Relaxed surfaces of Sr6CsNaNb16O32 (Pm)

Miller indices refer to the conventional cell with roughly a = 5.1 Å, b = 5.9 Å, c = 25.5 Å, beta = 90.1°. A slab's termination, or an adsorbate's site, needn't be the most stable one. Unless it was free, the lattice is the bulk crystal's, which may come from another functional.

A (122) slab (5 Cs, 5 Na, 80 Nb, 160 O and 30 Sr atoms), relaxed in r2SCAN with the first 112 atoms held:
280
Lattice="11.7877 0 0 -2.9736 25.9494 0 0 0 28.1728" pbc="T T F"
Nb 2.168 1.605 11.796
Nb 8.067 1.603 11.805
Nb 11.028 1.566 11.783
Nb 5.13 1.662 11.805
O 3.748 6.62 11.899
O 9.622 6.627 11.864
O 0.792 6.67 11.89
O 6.695 6.681 11.887
Nb 3.596 14.818 11.869
Nb 0.64 14.87 11.887
Nb 6.532 14.87 11.884
Nb 9.491 14.883 11.882
O 2.212 19.883 11.937
O 5.189 19.905 11.948
O -0.713 19.938 11.96
O 8.127 19.875 11.973
Sr 2.024 11.44 12.119
Na 6.401 24.385 12.131
Sr 11.211 4.744 12.311
O 3.684 9.158 12.349
O 6.721 9.121 12.36
O 0.815 9.185 12.38
Sr 3.793 17.997 12.389
O 5.19 22.379 12.443
O 8.113 22.423 12.445
O 9.639 9.137 12.452
O -0.723 22.41 12.46
O 2.237 22.417 12.475
O 5.114 0.031 13.195
O 8.089 0.037 13.209
O 11.032 0.023 13.236
O 2.162 0.071 13.234
Sr 3.562 4.447 13.285
O 0.669 13.239 13.277
O 3.555 13.274 13.297
O 9.468 13.267 13.329
O 6.566 13.379 13.303
Sr 7.936 17.701 13.361
Cs 5.332 11.043 13.562
Sr -2.16 24.002 13.625
O 2.177 2.544 13.72
O 8.066 2.5 13.714
O 11.007 2.577 13.693
O 5.147 2.565 13.751
Nb 0.805 7.595 13.808
Nb 3.743 7.608 13.811
Nb 6.694 7.597 13.801
Nb 9.621 7.55 13.809
O 0.638 15.746 13.797
O 3.588 15.826 13.775
O 6.527 15.81 13.812
O 9.512 15.815 13.826
Nb -0.705 20.834 13.874
Nb 2.222 20.819 13.878
Nb 5.186 20.835 13.868
Nb 8.117 20.863 13.887
Nb 3.647 1.102 14.308
Nb 6.608 1.065 14.286
Nb 9.535 1.104 14.299
Nb 0.71 1.161 14.308
O -0.672 6.12 14.402
O 5.202 6.127 14.367
O 2.275 6.181 14.39
O 8.16 6.17 14.393
Nb -0.824 14.318 14.372
Nb 2.112 14.37 14.387
Nb 5.071 14.383 14.384
Nb 8.007 14.369 14.39
O -2.209 19.382 14.439
O 0.769 19.405 14.451
O 3.707 19.375 14.476
O 6.654 19.438 14.463
Sr 9.392 10.94 14.622
Na 1.981 23.884 14.633
Sr 6.791 4.244 14.814
O 2.301 8.62 14.863
O -0.736 8.657 14.851
O 8.183 8.685 14.883
Sr -0.627 17.496 14.891
O 0.77 21.878 14.945
O 3.693 21.923 14.948
O 5.219 8.637 14.955
O -2.183 21.917 14.977
O 6.645 21.909 14.963
O -2.28 25.48 15.698
O 0.695 25.486 15.711
O 3.638 25.471 15.739
O 6.556 25.52 15.737
Sr 10.93 3.947 15.788
O 8.037 12.739 15.779
O -0.865 12.773 15.8
O 5.048 12.767 15.832
O 2.146 12.878 15.805
Sr 3.516 17.2 15.863
Cs 0.912 10.542 16.065
Sr 5.208 23.502 16.128
O 3.646 2 16.217
O 9.545 2.044 16.223
O 6.587 2.076 16.196
O 0.727 2.065 16.253
Nb 5.201 7.05 16.311
Nb -0.677 7.108 16.314
Nb 2.274 7.096 16.304
Nb 8.172 7.095 16.311
O 8.005 15.245 16.299
O -0.832 15.325 16.278
O 2.107 15.309 16.315
O 5.092 15.315 16.329
Nb -2.198 20.318 16.381
Nb 0.766 20.335 16.37
Nb 6.663 20.334 16.376
Nb 3.697 20.363 16.389
Cs 1.985 12.183 7.127
Sr 0.56 5.226 8.246
O 8.137 0.942 8.412
O 2.142 0.994 8.383
O 10.985 0.999 8.38
O 3.588 14.198 8.424
Sr 4.907 18.446 8.399
O 5.121 0.904 8.46
O 0.673 14.14 8.518
O 6.511 14.153 8.462
O 9.46 14.16 8.488
Sr 6.615 25.062 8.612
O 5.096 3.344 8.807
O 8.045 3.387 8.785
O 2.16 3.518 8.81
O 11.041 3.474 8.805
Nb 6.684 8.504 8.867
Nb 9.629 8.46 8.86
Nb 0.842 8.561 8.889
Nb 3.748 8.612 8.908
O 0.655 16.549 8.873
O 9.464 16.61 8.873
O 3.602 16.65 8.857
O 6.521 16.732 8.869
Nb -0.726 21.749 8.965
Nb 2.242 21.754 8.953
Nb 5.172 21.819 8.967
Nb 8.139 21.802 8.953
Nb 3.653 1.969 9.219
Nb 6.592 1.999 9.217
O 2.271 7.104 9.231
Nb 0.695 2.048 9.279
Nb 9.552 2.141 9.272
O -0.633 7.103 9.334
O 5.197 7.166 9.347
Nb -0.884 15.226 9.265
Nb 2.15 15.231 9.304
Nb 8.001 15.249 9.324
O 6.625 20.331 9.307
O 8.164 7.137 9.392
Nb 5.057 15.267 9.354
O -2.182 20.378 9.428
O 3.715 20.367 9.411
O 0.764 20.396 9.468
Na -0.946 24.998 9.636
O -0.649 9.579 9.743
O 8.12 9.671 9.693
Sr 6.442 12.122 9.683
Sr 3.88 5.133 9.751
O 5.253 9.727 9.81
Sr 8.241 18.382 9.833
O -2.184 22.913 9.844
O 2.269 9.687 9.914
O 0.749 22.946 9.86
O 3.709 22.916 9.885
O 6.652 22.943 9.99
Sr 7.971 4.935 10.556
Sr 0.563 18.167 10.575
O 0.719 0.529 10.734
O 9.539 0.523 10.707
O 3.656 0.52 10.765
O 6.591 0.562 10.767
O 5.084 13.726 10.827
O 7.974 13.773 10.827
O -0.786 13.887 10.828
Cs 9.805 11.579 10.923
O 2.094 13.75 10.855
Sr 2.27 24.535 11.09
O 0.696 2.982 11.195
O 3.641 3.044 11.18
O 6.607 3.008 11.179
O 9.554 3.047 11.218
Nb 2.257 8.048 11.324
Nb -0.676 8.079 11.305
Nb 5.227 8.09 11.316
Nb 8.169 8.104 11.331
O 5.045 16.224 11.255
O -0.812 16.271 11.265
O 2.128 16.263 11.265
O 8.004 16.304 11.258
Nb -2.186 21.321 11.394
Nb 3.715 21.319 11.396
Nb 6.646 21.309 11.377
Nb 0.75 21.358 11.398
Nb 2.184 0.569 16.772
Nb 5.119 0.618 16.776
Nb 11.017 0.618 16.787
Nb 8.073 0.678 16.808
O 0.802 5.638 16.91
O 6.684 5.659 16.924
O 9.648 5.7 16.915
Nb 6.546 13.789 16.857
Nb 0.649 13.885 16.891
Nb 3.595 13.865 16.863
Nb 9.482 13.85 16.855
O 3.73 5.719 16.967
O -0.721 18.891 16.983
O 2.238 18.949 16.968
O 5.181 18.904 16.977
O 8.106 18.952 17.001
Sr 5.216 10.221 17.246
Na -2.463 23.315 17.242
O 3.753 8.201 17.336
O 6.668 8.176 17.334
O 0.793 8.127 17.432
O 9.643 8.141 17.366
O -0.721 21.417 17.439
O 8.125 21.385 17.414
O 2.219 21.413 17.452
O 5.185 21.409 17.454
Sr 2.386 3.772 17.594
Sr 6.759 16.976 17.691
O 5.08 24.962 18.24
Sr 6.442 3.609 18.346
O 0.638 12.215 18.344
O 3.616 12.168 18.305
O 6.511 12.155 18.319
O 9.522 12.263 18.327
O -0.787 24.944 18.341
O 8.052 24.989 18.253
Sr -0.964 16.757 18.421
O 2.145 25.002 18.353
Sr 0.774 22.921 18.598
O 2.154 1.554 18.695
O 5.125 1.594 18.735
O 10.997 1.554 18.792
Nb 9.634 6.687 18.821
O 6.547 14.677 18.818
O 8.092 1.626 18.853
Nb 0.783 6.584 18.862
Nb 6.709 6.745 18.859
Nb 3.753 6.769 18.897
O 3.589 14.714 18.913
O 9.474 14.73 18.87
Nb 2.24 19.843 18.891
Nb -0.722 19.882 18.933
Nb 5.151 19.852 18.938
O 0.675 14.785 18.968
Nb 8.146 19.972 18.98
Nb 9.555 0.109 19.203
Nb 0.69 0.166 19.211
Nb 3.654 0.242 19.231
Nb 6.587 0.175 19.231
O 8.161 5.19 19.263
O 11.076 5.261 19.321
O 2.316 5.376 19.35
O 5.245 5.424 19.328
Nb -0.847 13.321 19.31
Nb 2.154 13.267 19.295
Nb 5.051 13.295 19.281
Nb 8.034 13.294 19.252
O 0.761 18.363 19.344
O 9.596 18.543 19.346
Sr 0.661 9.645 19.448
O 3.685 18.442 19.359
O 6.665 18.589 19.389
O -0.647 7.743 19.746
O 2.189 7.847 19.691
O 5.248 7.902 19.674
O 6.593 21.007 19.73
Na 5.158 22.729 19.651
Sr 9.752 3.481 19.757
O 8.173 7.675 19.812
O 0.782 20.892 19.825
O 3.705 20.914 19.797
O -2.153 20.975 19.765
Sr 2.361 16.658 19.852
Cs 6.866 9.608 21.312
